Relaxed structures from a DFT study of Cr on Ni's site at the 1/2⟨110⟩ edge dislocation in Ni (Fm-3m)

They can include metastable forms and reference structures, such as a clean host or a free molecule. Learned potentials proposed many of the starting structures, and made any amorphous part.

The defect in the dipole's cell (CrNi743, net moment 478.9 μB), relaxed in RPBE with the first 506 atoms held:
744
Lattice="39.1815 0 0 0.065 24.6281 2.177 0 0 8.7077" pbc="T T T"
Ni 5.108 1.244 0.644
Ni 7.734 1.296 0.631
Ni 10.379 1.299 0.629
Ni 13.014 1.258 0.639
Ni 28.683 6.847 0.636
Ni 23.668 6.92 0.636
Ni 26.174 6.865 0.636
Ni 31.193 6.863 0.636
Ni 33.701 6.915 0.635
Ni 21.172 7.009 0.636
Ni 36.202 7.001 0.634
Ni 18.698 7.128 0.649
Ni 38.684 7.111 0.64
Ni 18.248 1.038 0.679
Ni 39.068 1.021 0.682
Ni 2.495 1.144 0.663
Ni 15.633 1.165 0.658
Ni 1.95 7.242 0.672
Ni 16.267 7.271 0.694
Ni 4.35 7.377 0.751
Ni 13.881 7.39 0.792
Ni 6.726 7.414 0.866
Ni 9.112 7.386 0.933
Ni 11.504 7.396 0.901
Ni 17.029 3.124 1.344
Ni 3.725 3.226 1.322
Ni 14.4 3.247 1.309
Ni 6.372 3.305 1.284
Ni 9.052 3.316 1.261
Ni 11.738 3.307 1.273
Ni 22.227 2.881 1.39
Ni 35.106 2.874 1.392
Ni 19.637 2.994 1.37
Ni 37.691 2.981 1.375
Ni 1.107 3.103 1.352
Ni 24.971 8.947 1.364
Ni 27.45 8.913 1.356
Ni 29.931 8.911 1.356
Ni 32.411 8.943 1.363
Ni 22.498 9.021 1.375
Ni 34.887 9.013 1.372
Ni 20.04 9.131 1.393
Ni 37.35 9.117 1.386
Ni 0.614 9.246 1.412
Ni 17.6 9.268 1.424
Ni 3.046 9.382 1.454
Ni 15.171 9.404 1.471
Ni 5.475 9.473 1.51
Ni 12.743 9.474 1.529
Ni 0.458 15.472 1.48
Ni 17.768 15.489 1.479
Ni 2.919 15.581 1.495
Ni 15.308 15.595 1.495
Ni 5.393 15.655 1.505
Ni 7.874 15.692 1.512
Ni 10.355 15.694 1.513
Ni 12.835 15.663 1.506
Ni 7.901 9.487 1.557
Ni 10.321 9.48 1.565
Ni 7.706 5.32 1.839
Ni 10.4 5.315 1.826
Ni 4.979 5.29 1.928
Ni 13.115 5.297 1.888
Ni 18.449 5.08 2.047
Ni 2.304 5.186 2.016
Ni 15.824 5.208 1.991
Ni 26.131 4.813 2.101
Ni 28.675 4.793 2.104
Ni 31.219 4.811 2.102
Ni 23.583 4.872 2.093
Ni 33.765 4.868 2.095
Ni 21.026 4.964 2.076
Ni 36.318 4.956 2.081
Ni 38.884 5.065 2.058
Ni 21.322 11.14 2.126
Ni 36.073 11.129 2.122
Ni 38.519 11.255 2.146
Ni 6.521 23.87 2.143
Ni 9.123 23.899 2.14
Ni 11.729 23.88 2.143
Ni 18.88 11.273 2.152
Ni 1.777 11.389 2.175
Ni 16.441 11.41 2.183
Ni 4.22 11.498 2.208
Ni 13.998 11.509 2.219
Ni 6.668 11.551 2.242
Ni 1.602 17.592 2.234
Ni 16.632 17.608 2.233
Ni 4.101 17.68 2.233
Ni 6.608 17.737 2.232
Ni 11.627 17.743 2.233
Ni 14.134 17.693 2.233
Ni 9.118 17.758 2.233
Ni 19.539 23.582 2.188
Ni 37.903 23.568 2.189
Ni 1.325 23.69 2.171
Ni 16.931 23.709 2.169
Ni 3.924 23.797 2.155
Ni 14.329 23.814 2.152
Ni 9.111 11.559 2.261
Ni 11.552 11.55 2.251
Ni 1.19 1.083 2.85
Ni 16.941 1.103 2.846
Ni 3.801 1.199 2.83
Ni 14.324 1.217 2.825
Ni 6.419 1.277 2.813
Ni 9.055 1.302 2.806
Ni 11.7 1.285 2.81
Ni 29.938 6.85 2.813
Ni 24.92 6.888 2.813
Ni 27.428 6.852 2.813
Ni 32.447 6.885 2.813
Ni 22.418 6.961 2.812
Ni 34.953 6.954 2.812
Ni 19.931 7.065 2.817
Ni 37.446 7.053 2.812
Ni 0.732 7.174 2.829
Ni 17.476 7.196 2.843
Ni 19.554 0.973 2.865
Ni 37.765 0.959 2.868
Ni 3.156 7.313 2.882
Ni 15.07 7.342 2.914
Ni 20.15 13.279 2.883
Ni 37.253 13.266 2.881
Ni 0.512 13.399 2.909
Ni 17.709 13.417 2.911
Ni 2.961 13.516 2.931
Ni 15.26 13.531 2.935
Ni 5.305 19.762 2.947
Ni 7.85 19.805 2.942
Ni 10.393 19.809 2.942
Ni 12.938 19.773 2.947
Ni 5.539 7.412 2.986
Ni 12.693 7.405 3.028
Ni 5.42 13.593 2.951
Ni 7.882 13.627 2.967
Ni 10.342 13.628 2.97
Ni 12.802 13.6 2.956
Ni 0.195 19.583 2.977
Ni 18.051 19.599 2.978
Ni 2.755 19.685 2.958
Ni 15.489 19.701 2.958
Ni 7.917 7.398 3.088
Ni 10.31 7.385 3.107
Ni 7.709 3.316 3.446
Ni 10.396 3.313 3.439
Ni 38.988 3.041 3.541
Ni 18.335 3.058 3.535
Ni 2.413 3.166 3.515
Ni 15.718 3.189 3.505
Ni 5.044 3.275 3.48
Ni 13.074 3.287 3.467
Ni 26.21 8.926 3.536
Ni 28.69 8.908 3.532
Ni 31.171 8.923 3.536
Ni 23.733 8.979 3.546
Ni 33.65 8.973 3.544
Ni 20.934 2.935 3.558
Ni 36.397 2.925 3.561
Ni 21.267 9.072 3.56
Ni 36.121 9.061 3.555
Ni 18.818 9.197 3.583
Ni 38.576 9.179 3.574
Ni 1.832 9.315 3.608
Ni 16.385 9.34 3.623
Ni 18.992 15.424 3.644
Ni 38.416 15.409 3.645
Ni 3.975 21.765 3.647
Ni 6.55 21.832 3.638
Ni 11.697 21.841 3.638
Ni 14.274 21.78 3.647
Ni 9.123 21.859 3.636
Ni 4.26 9.437 3.658
Ni 13.957 9.45 3.677
Ni 6.689 9.487 3.714
Ni 9.111 9.482 3.743
Ni 11.531 9.481 3.729
Ni 1.686 15.53 3.666
Ni 16.54 15.546 3.665
Ni 4.155 15.623 3.677
Ni 14.072 15.634 3.678
Ni 6.633 15.678 3.686
Ni 9.115 15.697 3.69
Ni 11.595 15.683 3.687
Ni 1.394 21.666 3.663
Ni 16.857 21.684 3.663
Ni 9.055 5.318 4.001
Ni 11.751 5.312 4.023
Ni 6.346 5.315 4.052
Ni 14.48 5.262 4.12
Ni 19.742 5.019 4.241
Ni 37.598 5.008 4.248
Ni 0.997 5.125 4.218
Ni 17.145 5.144 4.201
Ni 3.63 5.245 4.156
Ni 24.858 4.838 4.275
Ni 27.404 4.798 4.28
Ni 29.947 4.797 4.28
Ni 32.491 4.835 4.277
Ni 22.306 4.915 4.263
Ni 35.04 4.909 4.266
Ni 22.548 11.086 4.291
Ni 34.847 11.077 4.288
Ni 20.1 11.204 4.315
Ni 37.297 11.19 4.31
Ni 0.557 11.322 4.337
Ni 17.661 11.343 4.344
Ni 2.625 23.747 4.339
Ni 5.222 23.839 4.325
Ni 15.63 23.765 4.337
Ni 7.821 23.89 4.318
Ni 10.426 23.895 4.318
Ni 13.029 23.852 4.323
Ni 2.998 11.449 4.368
Ni 5.444 11.532 4.402
Ni 12.774 11.536 4.413
Ni 15.22 11.467 4.377
Ni 7.89 11.559 4.431
Ni 10.331 11.557 4.436
Ni 0.359 17.538 4.409
Ni 2.849 17.64 4.411
Ni 17.874 17.554 4.407
Ni 5.354 17.713 4.409
Ni 12.881 17.723 4.41
Ni 15.385 17.654 4.41
Ni 7.863 17.752 4.409
Ni 10.373 17.755 4.41
Ni 18.234 23.647 4.355
Ni 39.206 23.63 4.357
Ni 18.248 1.038 5.032
Ni 39.068 1.021 5.036
Ni 2.495 1.144 5.017
Ni 5.109 1.244 4.998
Ni 15.633 1.165 5.012
Ni 7.734 1.296 4.985
Ni 10.379 1.299 4.983
Ni 13.014 1.258 4.993
Ni 28.683 6.847 4.99
Ni 23.668 6.92 4.989
Ni 26.174 6.865 4.99
Ni 31.193 6.863 4.99
Ni 33.701 6.915 4.989
Ni 21.172 7.009 4.99
Ni 36.202 7.001 4.988
Ni 18.698 7.128 5.003
Ni 38.684 7.111 4.994
Ni 1.95 7.242 5.026
Ni 16.267 7.271 5.048
Ni 4.35 7.376 5.105
Ni 13.881 7.39 5.146
Ni 18.93 13.349 5.075
Ni 38.473 13.333 5.073
Ni 1.735 13.461 5.097
Ni 16.486 13.479 5.1
Ni 4.189 13.56 5.118
Ni 6.651 13.615 5.137
Ni 9.112 13.63 5.148
Ni 11.572 13.618 5.142
Ni 14.032 13.571 5.123
Ni 1.477 19.636 5.143
Ni 4.031 19.727 5.128
Ni 14.212 19.741 5.128
Ni 16.768 19.653 5.144
Ni 6.578 19.788 5.12
Ni 9.122 19.812 5.119
Ni 11.665 19.796 5.121
Ni 6.726 7.414 5.22
Ni 9.112 7.386 5.287
Ni 11.504 7.395 5.255
Ni 6.372 3.305 5.638
Ni 9.051 3.316 5.615
Ni 11.738 3.307 5.626
Ni 22.227 2.881 5.744
Ni 35.106 2.874 5.746
Ni 19.637 2.994 5.724
Ni 37.691 2.981 5.728
Ni 1.107 3.103 5.706
Ni 17.029 3.124 5.698
Ni 3.725 3.226 5.675
Ni 14.4 3.247 5.663
Ni 24.971 8.947 5.717
Ni 27.45 8.913 5.71
Ni 29.931 8.911 5.71
Ni 32.411 8.943 5.716
Ni 22.498 9.021 5.729
Ni 34.887 9.013 5.726
Ni 20.04 9.131 5.746
Ni 37.35 9.117 5.739
Ni 0.614 9.246 5.765
Ni 17.6 9.268 5.778
Ni 3.046 9.382 5.808
Ni 15.171 9.404 5.825
Ni 0.458 15.472 5.834
Ni 17.768 15.489 5.833
Ni 2.919 15.581 5.849
Ni 15.308 15.595 5.849
Ni 0.1 21.609 5.85
Ni 18.153 21.625 5.85
Ni 2.686 21.719 5.832
Ni 15.564 21.736 5.831
Ni 5.263 21.803 5.819
Ni 12.985 21.815 5.818
Ni 7.837 21.851 5.813
Ni 10.41 21.855 5.814
Ni 5.475 9.473 5.864
Ni 7.901 9.487 5.911
Ni 10.321 9.48 5.919
Ni 12.743 9.474 5.883
Ni 5.393 15.655 5.858
Ni 7.874 15.692 5.866
Ni 10.355 15.694 5.867
Ni 12.835 15.663 5.86
Ni 7.706 5.32 6.193
Ni 10.4 5.315 6.18
Ni 13.115 5.297 6.241
Ni 15.824 5.208 6.345
Ni 4.98 5.29 6.282
Ni 23.583 4.872 6.447
Ni 33.765 4.868 6.449
Ni 21.026 4.964 6.43
Ni 36.318 4.956 6.435
Ni 18.449 5.08 6.401
Ni 38.884 5.065 6.412
Ni 2.304 5.186 6.37
Ni 26.131 4.813 6.455
Ni 28.675 4.793 6.458
Ni 31.219 4.811 6.456
Ni 21.322 11.14 6.479
Ni 36.073 11.129 6.476
Ni 18.88 11.273 6.506
Ni 38.519 11.255 6.5
Ni 1.777 11.389 6.529
Ni 16.441 11.41 6.537
Ni 19.539 23.582 6.542
Ni 37.903 23.568 6.542
Ni 1.325 23.69 6.525
Ni 16.931 23.709 6.523
Ni 3.924 23.797 6.508
Ni 14.329 23.814 6.506
Ni 6.521 23.87 6.497
Ni 9.123 23.899 6.494
Ni 11.729 23.88 6.496
Ni 4.22 11.498 6.562
Ni 13.998 11.509 6.572
Ni 6.668 11.551 6.596
Ni 9.111 11.559 6.614
Ni 11.552 11.55 6.605
Ni 1.602 17.592 6.588
Ni 16.632 17.608 6.587
Ni 4.101 17.68 6.587
Ni 6.608 17.737 6.586
Ni 11.627 17.743 6.587
Ni 14.134 17.693 6.587
Ni 9.118 17.758 6.587
Ni 19.554 0.973 7.219
Ni 37.765 0.959 7.222
Ni 1.19 1.083 7.204
Ni 16.941 1.103 7.2
Ni 3.801 1.199 7.184
Ni 14.324 1.217 7.179
Ni 6.419 1.277 7.167
Ni 9.056 1.302 7.16
Ni 11.699 1.285 7.164
Ni 29.938 6.85 7.167
Ni 24.92 6.888 7.167
Ni 27.428 6.852 7.167
Ni 32.447 6.885 7.167
Ni 22.418 6.961 7.166
Ni 34.953 6.954 7.166
Ni 19.931 7.065 7.171
Ni 37.446 7.053 7.167
Ni 0.732 7.174 7.183
Ni 17.476 7.196 7.197
Ni 3.156 7.313 7.236
Ni 20.15 13.279 7.237
Ni 37.253 13.266 7.235
Ni 15.07 7.342 7.268
Ni 5.539 7.412 7.34
Ni 0.512 13.399 7.263
Ni 17.709 13.417 7.265
Ni 2.961 13.516 7.285
Ni 15.26 13.531 7.289
Ni 5.42 13.593 7.305
Ni 7.882 13.627 7.321
Ni 10.342 13.628 7.324
Ni 12.802 13.6 7.31
Ni 0.195 19.583 7.331
Ni 18.051 19.599 7.332
Ni 2.755 19.685 7.312
Ni 15.489 19.701 7.312
Ni 5.305 19.762 7.3
Ni 7.85 19.805 7.296
Ni 10.393 19.809 7.296
Ni 12.938 19.773 7.301
Ni 7.917 7.398 7.442
Ni 12.694 7.405 7.382
Ni 10.31 7.385 7.461
Ni 5.044 3.275 7.834
Ni 7.709 3.316 7.8
Ni 10.396 3.314 7.793
Ni 13.074 3.287 7.821
Ni 20.934 2.935 7.912
Ni 36.397 2.925 7.915
Ni 38.988 3.041 7.895
Ni 18.335 3.058 7.889
Ni 2.413 3.167 7.869
Ni 15.718 3.19 7.859
Ni 26.21 8.926 7.89
Ni 28.69 8.908 7.886
Ni 31.171 8.923 7.89
Ni 23.733 8.979 7.9
Ni 33.65 8.973 7.898
Ni 21.267 9.072 7.914
Ni 36.121 9.061 7.909
Ni 18.818 9.197 7.937
Ni 38.576 9.179 7.928
Ni 1.832 9.315 7.962
Ni 16.385 9.34 7.977
Ni 4.26 9.437 8.012
Ni 13.957 9.45 8.031
Ni 18.992 15.424 7.998
Ni 38.416 15.409 7.999
Ni 1.686 15.53 8.02
Ni 16.54 15.546 8.019
Ni 4.155 15.623 8.031
Ni 14.072 15.634 8.032
Ni 6.633 15.678 8.04
Ni 9.115 15.697 8.045
Ni 11.595 15.683 8.042
Ni 1.394 21.666 8.017
Ni 16.857 21.684 8.016
Ni 3.975 21.765 8.001
Ni 6.55 21.832 7.992
Ni 11.697 21.841 7.992
Ni 14.274 21.78 8.001
Ni 9.123 21.859 7.99
Ni 6.689 9.487 8.068
Ni 9.111 9.482 8.098
Ni 11.531 9.481 8.083
Ni 6.346 5.315 8.406
Ni 9.054 5.318 8.355
Ni 11.751 5.312 8.377
Ni 3.63 5.245 8.51
Ni 14.48 5.262 8.474
Ni 24.858 4.838 8.629
Ni 27.404 4.798 8.634
Ni 29.947 4.797 8.635
Ni 32.491 4.835 8.631
Ni 22.306 4.915 8.617
Ni 35.04 4.909 8.62
Ni 19.742 5.019 8.595
Ni 37.598 5.008 8.602
Ni 0.997 5.125 8.572
Ni 17.145 5.144 8.556
Ni 22.548 11.086 8.645
Ni 34.847 11.077 8.642
Ni 20.1 11.204 8.669
Ni 37.297 11.19 8.664
Ni 0.557 11.322 8.691
Ni 17.661 11.343 8.698
Ni 2.998 11.449 8.722
Ni 15.22 11.467 8.731
Ni 18.234 23.647 8.709
Ni 39.206 23.63 8.711
Ni 2.625 23.747 8.694
Ni 5.222 23.839 8.679
Ni 15.63 23.765 8.691
Ni 7.821 23.89 8.672
Ni 10.426 23.895 8.672
Ni 13.029 23.852 8.677
Ni 5.444 11.532 8.757
Ni 12.774 11.536 8.767
Ni 7.89 11.559 8.785
Ni 10.331 11.557 8.79
Ni 0.359 17.538 8.763
Ni 2.85 17.64 8.765
Ni 17.874 17.554 8.761
Ni 5.354 17.713 8.763
Ni 12.881 17.723 8.764
Ni 15.385 17.654 8.764
Ni 7.863 17.752 8.763
Ni 10.373 17.755 8.764
Ni 18.93 13.349 9.429
Ni 38.473 13.333 9.427
Ni 1.735 13.461 9.452
Ni 16.486 13.479 9.454
Ni 4.189 13.56 9.472
Ni 6.651 13.615 9.491
Ni 9.112 13.63 9.502
Ni 11.572 13.618 9.496
Ni 14.032 13.571 9.477
Ni 1.477 19.636 9.497
Ni 4.031 19.727 9.482
Ni 14.212 19.741 9.482
Ni 16.768 19.653 9.498
Ni 6.578 19.788 9.475
Ni 9.121 19.812 9.473
Ni 11.665 19.796 9.475
Ni 0.1 21.609 10.204
Ni 18.153 21.625 10.204
Ni 2.686 21.719 10.186
Ni 15.564 21.736 10.185
Ni 5.263 21.803 10.173
Ni 12.985 21.815 10.173
Ni 7.837 21.851 10.168
Ni 10.41 21.855 10.168
Ni 26.06 0.731 0.723
Ni 28.664 0.705 0.725
Ni 31.267 0.729 0.723
Ni 23.46 0.802 0.714
Ni 33.865 0.796 0.714
Ni 20.857 0.911 0.697
Ni 36.464 0.9 0.699
Ni 25.068 15.134 1.349
Ni 24.807 2.798 1.402
Ni 27.382 2.752 1.408
Ni 29.955 2.751 1.408
Ni 32.529 2.794 1.403
Ni 32.336 15.127 1.353
Ni 22.64 15.216 1.406
Ni 34.765 15.209 1.409
Ni 37.195 15.343 1.452
Ni 20.211 15.355 1.451
Ni 28.703 17.221 1.916
Ni 26.318 17.201 1.983
Ni 31.086 17.191 1.993
Ni 23.775 11.042 2.103
Ni 26.234 10.989 2.083
Ni 28.695 10.973 2.075
Ni 31.156 10.985 2.084
Ni 33.618 11.035 2.102
Ni 23.939 17.224 2.095
Ni 33.465 17.218 2.106
Ni 35.861 17.346 2.19
Ni 21.547 17.354 2.185
Ni 19.109 17.493 2.223
Ni 38.304 17.478 2.226
Ni 27.405 23.307 2.236
Ni 30.048 23.305 2.235
Ni 32.676 23.35 2.225
Ni 24.773 23.354 2.225
Ni 35.293 23.447 2.207
Ni 22.153 23.456 2.208
Ni 27.478 13.046 2.79
Ni 29.919 13.043 2.79
Ni 25.033 13.071 2.814
Ni 32.366 13.065 2.816
Ni 27.362 0.713 2.901
Ni 29.967 0.711 2.901
Ni 24.757 0.764 2.898
Ni 32.57 0.76 2.899
Ni 35.165 0.846 2.884
Ni 22.158 0.853 2.883
Ni 34.812 13.142 2.85
Ni 22.588 13.151 2.85
Ni 20.636 19.478 3.013
Ni 36.796 19.465 3.009
Ni 34.166 19.348 3.073
Ni 23.276 19.355 3.083
Ni 26.017 19.292 3.189
Cr 28.721 19.274 3.222
Ni 31.427 19.285 3.181
Ni 26.281 15.118 3.499
Ni 28.701 15.122 3.482
Ni 31.122 15.111 3.503
Ni 28.669 2.745 3.586
Ni 23.518 2.835 3.574
Ni 26.095 2.77 3.583
Ni 31.242 2.768 3.584
Ni 33.816 2.83 3.576
Ni 23.854 15.163 3.554
Ni 33.551 15.156 3.558
Ni 21.426 15.283 3.607
Ni 35.979 15.274 3.609
Ni 24.706 21.324 3.746
Ni 32.739 21.319 3.743
Ni 22.064 21.433 3.713
Ni 35.375 21.424 3.711
Ni 37.984 21.549 3.684
Ni 19.452 21.563 3.685
Ni 27.38 21.292 3.776
Ni 30.068 21.288 3.775
Ni 27.5 17.213 4.128
Ni 29.905 17.206 4.134
Ni 25.124 17.195 4.212
Ni 32.28 17.185 4.224
Ni 25.004 11.01 4.27
Ni 27.465 10.977 4.254
Ni 29.925 10.975 4.254
Ni 32.387 11.004 4.269
Ni 22.747 17.281 4.323
Ni 34.659 17.276 4.332
Ni 20.334 17.426 4.386
Ni 37.077 17.414 4.39
Ni 26.072 23.338 4.412
Ni 28.727 23.304 4.414
Ni 31.379 23.334 4.412
Ni 23.461 23.4 4.394
Ni 33.987 23.394 4.393
Ni 20.845 23.518 4.375
Ni 36.598 23.507 4.375
Ni 28.699 13.043 4.963
Ni 31.142 13.049 4.978
Ni 23.81 13.104 5.01
Ni 26.256 13.054 4.976
Ni 33.589 13.096 5.01
Ni 21.368 13.211 5.044
Ni 36.033 13.201 5.043
Ni 26.06 0.73 5.077
Ni 28.664 0.705 5.077
Ni 31.268 0.728 5.078
Ni 23.458 0.803 5.069
Ni 33.867 0.797 5.07
Ni 20.857 0.911 5.051
Ni 36.464 0.9 5.053
Ni 21.952 19.414 5.22
Ni 35.484 19.405 5.213
Ni 19.34 19.54 5.17
Ni 38.09 19.525 5.168
Ni 24.644 19.314 5.31
Ni 32.802 19.307 5.299
Ni 27.366 19.289 5.398
Ni 30.077 19.284 5.397
Ni 25.069 15.133 5.702
Ni 27.492 15.116 5.665
Ni 29.91 15.111 5.667
Ni 32.335 15.125 5.706
Ni 24.807 2.797 5.756
Ni 27.382 2.752 5.761
Ni 29.955 2.751 5.762
Ni 32.529 2.793 5.758
Ni 22.64 15.216 5.759
Ni 34.764 15.209 5.763
Ni 37.195 15.342 5.806
Ni 20.211 15.355 5.805
Ni 26.033 21.302 5.941
Ni 31.414 21.296 5.938
Ni 23.381 21.372 5.906
Ni 34.061 21.366 5.903
Ni 20.756 21.498 5.875
Ni 36.682 21.486 5.873
Ni 28.724 21.284 5.953
Ni 26.313 17.203 6.335
Ni 28.703 17.216 6.284
Ni 31.091 17.191 6.345
Ni 26.234 10.989 6.437
Ni 28.695 10.973 6.429
Ni 31.156 10.985 6.437
Ni 23.939 17.224 6.449
Ni 23.775 11.042 6.457
Ni 33.618 11.035 6.455
Ni 33.466 17.218 6.46
Ni 35.861 17.346 6.544
Ni 21.547 17.354 6.538
Ni 19.109 17.493 6.577
Ni 38.304 17.479 6.58
Ni 27.402 23.306 6.586
Ni 30.051 23.304 6.585
Ni 24.769 23.357 6.582
Ni 32.68 23.352 6.581
Ni 35.293 23.447 6.561
Ni 22.153 23.456 6.561
Ni 27.478 13.045 7.144
Ni 29.919 13.042 7.145
Ni 35.164 0.845 7.239
Ni 22.159 0.853 7.238
Ni 25.033 13.072 7.169
Ni 32.366 13.066 7.17
Ni 34.812 13.143 7.204
Ni 22.588 13.151 7.204
Ni 27.362 0.711 7.256
Ni 29.966 0.71 7.256
Ni 24.76 0.76 7.251
Ni 32.566 0.756 7.251
Ni 34.153 19.349 7.43
Ni 23.289 19.356 7.44
Ni 20.639 19.477 7.367
Ni 36.794 19.465 7.363
Ni 25.987 19.293 7.539
Ni 31.459 19.286 7.531
Ni 28.721 19.284 7.572
Ni 28.701 15.12 7.837
Ni 28.669 2.746 7.939
Ni 23.518 2.835 7.928
Ni 26.095 2.769 7.937
Ni 31.242 2.767 7.937
Ni 33.816 2.83 7.929
Ni 26.281 15.121 7.855
Ni 31.122 15.114 7.859
Ni 23.854 15.164 7.908
Ni 33.55 15.157 7.912
Ni 21.426 15.283 7.961
Ni 35.979 15.274 7.963
Ni 37.984 21.549 8.038
Ni 19.452 21.563 8.038
Ni 24.703 21.329 8.104
Ni 27.379 21.285 8.127
Ni 30.07 21.281 8.125
Ni 32.742 21.323 8.101
Ni 22.065 21.432 8.066
Ni 35.375 21.424 8.064
Ni 27.504 17.213 8.47
Ni 29.901 17.206 8.474
Ni 25.004 11.01 8.624
Ni 27.465 10.977 8.608
Ni 29.925 10.975 8.608
Ni 32.387 11.005 8.623
Ni 25.126 17.197 8.568
Ni 32.278 17.187 8.58
Ni 22.747 17.281 8.677
Ni 34.658 17.275 8.685
Ni 20.334 17.426 8.74
Ni 37.077 17.415 8.743
Ni 23.461 23.401 8.749
Ni 33.987 23.395 8.748
Ni 20.846 23.518 8.728
Ni 36.598 23.507 8.728
Ni 26.087 23.323 8.763
Ni 28.727 23.308 8.755
Ni 31.364 23.319 8.762
Ni 28.699 13.042 9.317
Ni 31.143 13.048 9.332
Ni 26.255 13.053 9.33
Ni 23.81 13.104 9.363
Ni 33.589 13.097 9.364
Ni 21.368 13.211 9.398
Ni 36.033 13.201 9.397
Ni 19.339 19.54 9.523
Ni 38.09 19.525 9.521
Ni 21.952 19.414 9.573
Ni 35.485 19.404 9.566
Ni 24.647 19.314 9.676
Ni 27.374 19.285 9.733
Ni 30.07 19.28 9.73
Ni 32.799 19.306 9.664
Ni 27.49 15.115 10.017
Ni 29.912 15.111 10.019
Ni 20.756 21.498 10.228
Ni 36.682 21.486 10.227
Ni 26.042 21.296 10.297
Ni 28.724 21.286 10.308
Ni 31.405 21.29 10.294
Ni 23.381 21.372 10.262
Ni 34.062 21.366 10.259
